Relaxed structures: GaAs/Al0.4375Ga0.5625As0.1875P0.8125 on GaAs(001)

Each layer is strained to the substrate's lattice, and an alloy is one quasirandom cell.

Bulk Al0.4375Ga0.5625As0.1875P0.8125, strained in its (001) plane (7 Al, 3 As, 9 Ga and 13 P atoms), relaxed in r2SCAN+rVV10:
32
Lattice="7.9917 0 0 0 7.9917 0 0 0 10.6604" pbc="T T T"
Ga 4.047 7.988 0.647
Al 7.944 7.989 0.64
Al 4.005 3.997 0.68
Al 7.982 3.998 0.679
As 1.999 0 2
P 1.998 3.996 1.997
P 5.994 3.998 1.993
P 5.995 7.99 1.996
Ga 5.992 1.999 3.31
Ga 5.992 5.993 3.311
Al 1.999 2.04 3.366
Ga 1.999 5.954 3.363
P 4.019 2.004 4.651
P 7.969 2.003 4.653
P 4.017 5.986 4.652
P 7.969 5.989 4.653
Ga 4.051 3.998 5.972
Al 7.936 3.999 5.969
Ga 4.045 7.988 5.962
Ga 7.943 7.988 5.963
As 1.999 0.003 7.326
As 1.998 3.993 7.323
P 5.993 3.997 7.333
P 5.993 7.99 7.331
Al 2 1.998 8.736
Al 5.991 2.003 8.654
Ga 2 5.995 8.725
Ga 5.991 5.989 8.65
P 4.018 2.004 10.007
P 7.969 2.006 10.007
P 4.017 5.988 10.008
P 7.969 5.986 10.009

A superlattice of the two layers (11 Al, 28 As, 37 Ga and 20 P atoms), relaxed in r2SCAN:
96
Lattice="7.9917 0 0 0 7.9917 0 0 0 32.943" pbc="T T T"
Ga 3.997 0 0.688
Ga 7.991 0 0.687
Ga 4.006 3.996 0.701
Ga 7.982 3.995 0.7
As 1.998 0 2.1
As 1.998 3.996 2.102
As 5.994 3.997 2.123
As 5.994 7.991 2.106
Ga 1.998 1.998 3.519
Ga 5.994 1.995 3.524
Ga 1.998 5.994 3.519
Ga 5.994 5.996 3.525
As 0.001 1.997 4.936
As 3.995 1.997 4.936
As 0.001 5.995 4.936
As 3.994 5.995 4.936
Ga 0.001 3.996 6.35
Ga 3.995 3.996 6.35
Ga 0.001 0 6.351
Ga 3.994 0 6.351
As 1.998 0 7.765
As 5.994 0 7.764
As 1.998 3.996 7.765
As 5.993 3.996 7.763
Ga 1.998 1.998 9.178
Ga 5.994 1.998 9.179
Ga 1.998 5.994 9.178
Ga 5.994 5.994 9.179
As 0.001 1.997 10.592
As 3.995 1.997 10.592
As 0 5.995 10.592
As 3.995 5.995 10.592
Ga 3.996 0 12.008
Ga 7.991 0 12.007
Ga 0.002 3.996 12.004
Ga 3.994 3.996 12.003
As 1.997 0 13.421
As 5.994 0 13.421
As 1.999 3.996 13.421
As 5.993 3.995 13.407
Ga 1.998 1.997 14.836
Ga 5.994 2.006 14.826
Ga 1.998 5.995 14.835
Ga 5.993 5.986 14.825
As 4.001 2.01 16.247
As 7.987 2.007 16.249
As 4.002 5.981 16.245
As 7.985 5.983 16.246
Ga 4.039 7.99 17.636
Al 7.95 7.989 17.635
Al 0 3.997 17.678
Al 3.995 3.997 17.682
As 1.998 0.002 19.004
P 5.993 0 18.983
P 1.997 3.994 19.008
P 5.994 3.996 18.982
Ga 5.992 1.998 20.308
Ga 5.992 5.993 20.306
Al 1.999 2.038 20.372
Ga 1.999 5.955 20.368
P 4.02 2.004 21.652
P 7.967 2.003 21.654
P 4.019 5.986 21.652
P 7.967 5.988 21.653
Ga 4.052 3.998 22.974
Al 7.935 3.998 22.971
Ga 4.046 7.988 22.963
Ga 7.942 7.988 22.963
As 1.999 0.003 24.328
As 1.997 3.993 24.326
P 5.994 3.996 24.335
P 5.993 7.991 24.333
Al 2.001 1.998 25.739
Al 5.992 2.003 25.655
Ga 2.001 5.995 25.729
Ga 5.992 5.989 25.653
P 4.021 2.003 27.01
P 7.967 2.006 27.009
P 4.02 5.989 27.013
P 7.968 5.987 27.013
Al 4.009 3.997 28.344
Al 7.98 3.998 28.342
Ga 4.05 7.989 28.314
Al 7.941 7.99 28.305
P 1.998 3.996 29.648
As 1.997 0.001 29.656
P 5.995 3.998 29.667
P 5.997 7.99 29.675
Al 2 2.043 31.016
Ga 5.993 2.002 30.992
Ga 2 5.951 31.015
Ga 5.993 5.991 30.994
P 4.003 2.007 32.317
P 7.987 2.005 32.315
P 4.002 5.985 32.321
P 7.987 5.986 32.319
